Relaxed structures from a DFT study of CCHCHCCHCHCH2CO adsorbed on Rh(211)

They can include metastable forms and reference structures, such as a clean host or a free molecule. Learned potentials proposed many of the starting structures, and made any amorphous part.

A slab (C8H6ORh72), relaxed in rev-vdW-DF2 with the first 36 atoms held:
87
Lattice="10.4379 0 0 -2.0876 10.227 0 0 0 25" pbc="T T F"
Rh 9.394 0.852 6
Rh 7.307 2.557 6
Rh 5.219 4.261 6
Rh 3.131 5.966 6
Rh 1.044 7.67 6
Rh -1.044 9.375 6
Rh 3.479 0 6.778
Rh 1.392 1.704 6.778
Rh -0.696 3.409 6.778
Rh 7.654 5.114 6.778
Rh 5.567 6.818 6.778
Rh 3.479 8.523 6.778
Rh 5.915 0.852 7.556
Rh 3.827 2.557 7.556
Rh 1.74 4.261 7.556
Rh -0.348 5.966 7.556
Rh 8.002 7.67 7.556
Rh 5.915 9.375 7.556
Rh 0 0 8.334
Rh 8.35 1.704 8.334
Rh 6.263 3.409 8.334
Rh 4.175 5.114 8.334
Rh 2.088 6.818 8.334
Rh 0 8.523 8.334
Rh 2.436 0.852 9.112
Rh 0.348 2.557 9.112
Rh 8.698 4.261 9.112
Rh 6.611 5.966 9.112
Rh 4.523 7.67 9.112
Rh 2.436 9.375 9.112
Rh 6.959 0 9.89
Rh 4.871 1.704 9.89
Rh 2.783 3.409 9.89
Rh 0.696 5.114 9.89
Rh -1.392 6.818 9.89
Rh 6.959 8.523 9.89
Rh 9.402 0.834 10.634
Rh 7.288 2.563 10.627
Rh 5.206 4.256 10.646
Rh 3.131 5.961 10.648
Rh 1.039 7.668 10.642
Rh -1.051 9.361 10.645
Rh 9.74 3.403 11.396
Rh 7.647 5.085 11.419
Rh 5.557 6.804 11.407
Rh 3.466 8.506 11.407
Rh 1.37 10.211 11.439
Rh 1.363 1.672 11.466
Rh 5.921 0.849 12.179
Rh 3.787 2.527 12.191
Rh 1.745 4.261 12.168
Rh -0.317 5.944 12.19
Rh 8.011 7.65 12.176
Rh 5.919 9.368 12.185
Rh 8.327 1.689 12.907
Rh 6.211 3.414 13.011
Rh 4.174 5.135 13.019
Rh 2.091 6.819 13.023
Rh 0.023 8.483 12.971
Rh 0.013 0.01 13.096
Rh 6.583 5.941 13.708
Rh 4.506 7.68 13.724
Rh 2.495 9.377 13.719
Rh 8.634 4.23 13.827
Rh 0.359 2.574 13.889
Rh 2.442 0.756 13.982
Rh 4.894 1.675 14.425
Rh 2.831 3.369 14.446
Rh 8.991 6.735 14.41
Rh 7.028 0.068 14.508
Rh 0.678 5.197 14.466
Rh 6.965 8.442 14.452
C 8.928 2.423 14.638
C 8.154 9.97 15.103
H -0.474 8.805 15.483
C -0.882 9.831 15.508
C 8.387 1.468 15.598
C 1.258 2.981 15.737
C 9.104 0.239 15.864
C 2.018 0.593 16.122
O 0.989 4.157 16.22
H 7.729 1.848 16.39
H 2.935 0.218 16.586
C 1.458 1.858 16.733
H 6.893 10.046 16.87
H 0.487 1.667 17.23
H 2.143 2.235 17.513

A slab (C8H6ORh72), relaxed in rev-vdW-DF2 with the first 36 atoms held:
87
Lattice="10.4379 0 0 -2.0876 10.227 0 0 0 25" pbc="T T F"
Rh 9.394 0.852 6
Rh 7.307 2.557 6
Rh 5.219 4.261 6
Rh 3.131 5.966 6
Rh 1.044 7.67 6
Rh -1.044 9.375 6
Rh 3.479 0 6.778
Rh 1.392 1.704 6.778
Rh -0.696 3.409 6.778
Rh 7.654 5.114 6.778
Rh 5.567 6.818 6.778
Rh 3.479 8.523 6.778
Rh 5.915 0.852 7.556
Rh 3.827 2.557 7.556
Rh 1.74 4.261 7.556
Rh -0.348 5.966 7.556
Rh 8.002 7.67 7.556
Rh 5.915 9.375 7.556
Rh 0 0 8.334
Rh 8.35 1.704 8.334
Rh 6.263 3.409 8.334
Rh 4.175 5.114 8.334
Rh 2.088 6.818 8.334
Rh 0 8.523 8.334
Rh 2.436 0.852 9.112
Rh 0.348 2.557 9.112
Rh 8.698 4.261 9.112
Rh 6.611 5.966 9.112
Rh 4.523 7.67 9.112
Rh 2.436 9.375 9.112
Rh 6.959 0 9.89
Rh 4.871 1.704 9.89
Rh 2.783 3.409 9.89
Rh 0.696 5.114 9.89
Rh -1.392 6.818 9.89
Rh 6.959 8.523 9.89
Rh 9.401 0.845 10.627
Rh 7.289 2.557 10.644
Rh 1.041 7.668 10.643
Rh -1.052 9.361 10.641
Rh 5.201 4.246 10.672
Rh 3.132 5.955 10.668
Rh 1.358 1.695 11.419
Rh 9.742 3.404 11.403
Rh 7.63 5.077 11.432
Rh 5.54 6.79 11.409
Rh 3.459 8.503 11.388
Rh 1.368 10.208 11.411
Rh 5.921 0.83 12.176
Rh 3.808 2.559 12.174
Rh 1.75 4.257 12.199
Rh -0.327 5.956 12.17
Rh 7.993 7.651 12.177
Rh 5.91 9.38 12.17
Rh 8.311 1.657 12.935
Rh 2.08 6.81 13.019
Rh -0.006 8.516 13.022
Rh 8.354 10.199 12.994
Rh 6.253 3.418 13.161
Rh 4.184 5.16 13.22
Rh 2.355 0.839 13.711
Rh 6.639 6.02 13.744
Rh 2.409 9.336 13.676
Rh 8.694 4.275 13.8
Rh 4.52 7.768 13.761
Rh 0.308 2.501 13.852
Rh 4.728 1.555 14.384
Rh 0.707 5.112 14.435
Rh -1.376 6.795 14.419
Rh 7.017 8.542 14.413
Rh 2.788 3.356 14.495
Rh 7.001 0.07 14.586
C 8.883 2.486 14.65
C 5.877 3.033 15.137
C 4.744 5.226 15.279
H 5.867 5.542 15.369
C 8.083 1.794 15.646
C 4.737 3.797 15.681
C 4.284 7.658 15.685
C 6.698 2.105 15.895
H 2.927 6.087 16.127
C 4.022 6.24 16.174
H 8.62 1.269 16.446
O 4.361 8.649 16.416
H 4.434 3.573 16.72
H 6.322 1.814 16.886
H 4.34 6.146 17.232

A slab (C8H6ORh72), relaxed in rev-vdW-DF2 with the first 36 atoms held:
87
Lattice="10.4379 0 0 -2.0876 10.227 0 0 0 25" pbc="T T F"
Rh 9.394 0.852 6
Rh 7.307 2.557 6
Rh 5.219 4.261 6
Rh 3.131 5.966 6
Rh 1.044 7.67 6
Rh -1.044 9.375 6
Rh 3.479 0 6.778
Rh 1.392 1.704 6.778
Rh -0.696 3.409 6.778
Rh 7.654 5.114 6.778
Rh 5.567 6.818 6.778
Rh 3.479 8.523 6.778
Rh 5.915 0.852 7.556
Rh 3.827 2.557 7.556
Rh 1.74 4.261 7.556
Rh -0.348 5.966 7.556
Rh 8.002 7.67 7.556
Rh 5.915 9.375 7.556
Rh 0 0 8.334
Rh 8.35 1.704 8.334
Rh 6.263 3.409 8.334
Rh 4.175 5.114 8.334
Rh 2.088 6.818 8.334
Rh 0 8.523 8.334
Rh 2.436 0.852 9.112
Rh 0.348 2.557 9.112
Rh 8.698 4.261 9.112
Rh 6.611 5.966 9.112
Rh 4.523 7.67 9.112
Rh 2.436 9.375 9.112
Rh 6.959 0 9.89
Rh 4.871 1.704 9.89
Rh 2.783 3.409 9.89
Rh 0.696 5.114 9.89
Rh -1.392 6.818 9.89
Rh 6.959 8.523 9.89
Rh 5.206 4.255 10.645
Rh 3.123 5.964 10.649
Rh -1.054 9.356 10.649
Rh 9.386 0.84 10.654
Rh 7.295 2.548 10.654
Rh 1.029 7.657 10.659
Rh 1.373 1.681 11.403
Rh 9.732 3.391 11.396
Rh 7.65 5.093 11.406
Rh 5.55 6.809 11.399
Rh 3.456 8.512 11.406
Rh 1.367 10.209 11.405
Rh 5.899 0.859 12.211
Rh 3.851 2.54 12.184
Rh 1.729 4.27 12.169
Rh -0.319 5.94 12.239
Rh 8.003 7.668 12.18
Rh 5.907 9.386 12.192
Rh 6.237 3.445 12.984
Rh 4.176 5.123 13.016
Rh 2.091 6.817 13.043
Rh -2.077 10.196 13.013
Rh 8.3 1.664 13.069
Rh 0.005 8.52 13.052
Rh 2.418 0.835 13.693
Rh 6.589 5.977 13.703
Rh 4.505 7.669 13.705
Rh 2.417 9.363 13.701
Rh 0.33 2.53 13.775
Rh 8.658 4.309 13.788
Rh 2.722 3.389 14.399
Rh 8.988 6.822 14.428
Rh 6.909 8.497 14.425
Rh 4.852 1.776 14.547
Rh 0.706 5.127 14.512
Rh 4.818 10.18 14.522
C 9.003 2.531 14.688
C 6.448 1.213 16.028
C 8.605 2.579 16.047
C 2.249 3.619 16.232
C 5.09 1.214 16.57
C 7.452 2.045 16.605
C 4.435 2.478 16.631
H 5.075 3.368 16.648
O 1.354 4.42 16.57
H 9.27 3.146 16.712
H 4.564 0.289 16.825
H 2.468 1.772 17.237
C 3.035 2.719 17.171
H 7.291 2.293 17.662
H 3.071 3.163 18.185

A slab (C8H6ORh72), relaxed in rev-vdW-DF2 with the first 36 atoms held:
87
Lattice="10.4379 0 0 -2.0876 10.227 0 0 0 25" pbc="T T F"
Rh 9.394 0.852 6
Rh 7.307 2.557 6
Rh 5.219 4.261 6
Rh 3.131 5.966 6
Rh 1.044 7.67 6
Rh -1.044 9.375 6
Rh 3.479 0 6.778
Rh 1.392 1.704 6.778
Rh -0.696 3.409 6.778
Rh 7.654 5.114 6.778
Rh 5.567 6.818 6.778
Rh 3.479 8.523 6.778
Rh 5.915 0.852 7.556
Rh 3.827 2.557 7.556
Rh 1.74 4.261 7.556
Rh -0.348 5.966 7.556
Rh 8.002 7.67 7.556
Rh 5.915 9.375 7.556
Rh 0 0 8.334
Rh 8.35 1.704 8.334
Rh 6.263 3.409 8.334
Rh 4.175 5.114 8.334
Rh 2.088 6.818 8.334
Rh 0 8.523 8.334
Rh 2.436 0.852 9.112
Rh 0.348 2.557 9.112
Rh 8.698 4.261 9.112
Rh 6.611 5.966 9.112
Rh 4.523 7.67 9.112
Rh 2.436 9.375 9.112
Rh 6.959 0 9.89
Rh 4.871 1.704 9.89
Rh 2.783 3.409 9.89
Rh 0.696 5.114 9.89
Rh -1.392 6.818 9.89
Rh 6.959 8.523 9.89
Rh 9.408 0.834 10.629
Rh 7.287 2.549 10.636
Rh 5.207 4.25 10.644
Rh 3.137 5.966 10.645
Rh 1.044 7.668 10.648
Rh -1.041 9.36 10.647
Rh 1.373 1.698 11.408
Rh 9.739 3.407 11.385
Rh 7.632 5.075 11.432
Rh 5.556 6.793 11.449
Rh 3.469 8.509 11.413
Rh 1.382 10.203 11.416
Rh 5.929 0.826 12.221
Rh 3.813 2.553 12.174
Rh 1.736 4.275 12.171
Rh -0.335 5.966 12.16
Rh 7.976 7.635 12.191
Rh 5.92 9.366 12.182
Rh 8.341 1.655 12.909
Rh 4.133 5.129 12.982
Rh 2.104 6.825 13.041
Rh 0 8.511 13.037
Rh -2.071 10.195 12.999
Rh 6.27 3.404 13.072
Rh 2.403 0.827 13.706
Rh 2.431 9.358 13.714
Rh 0.336 2.505 13.823
Rh 8.711 4.28 13.776
Rh 4.52 7.712 13.83
Rh 6.589 5.907 13.913
Rh 4.775 1.714 14.447
Rh 2.693 3.345 14.415
Rh 0.718 5.119 14.427
Rh -1.367 6.787 14.418
Rh 6.994 8.467 14.449
Rh 6.978 0.132 14.583
C 8.94 2.489 14.609
C 6.028 3.199 15.087
C 5.573 4.543 15.449
H 4.475 4.697 15.394
C 8.136 1.82 15.611
C 5.4 7.981 15.708
C 6.787 2.237 15.872
C 6.308 5.605 16.039
O 5.131 9.116 16.267
H 8.65 1.259 16.401
H 7.293 5.382 16.464
C 5.563 6.784 16.646
H 6.402 2.022 16.877
H 4.549 6.479 16.97
H 6.089 7.146 17.545
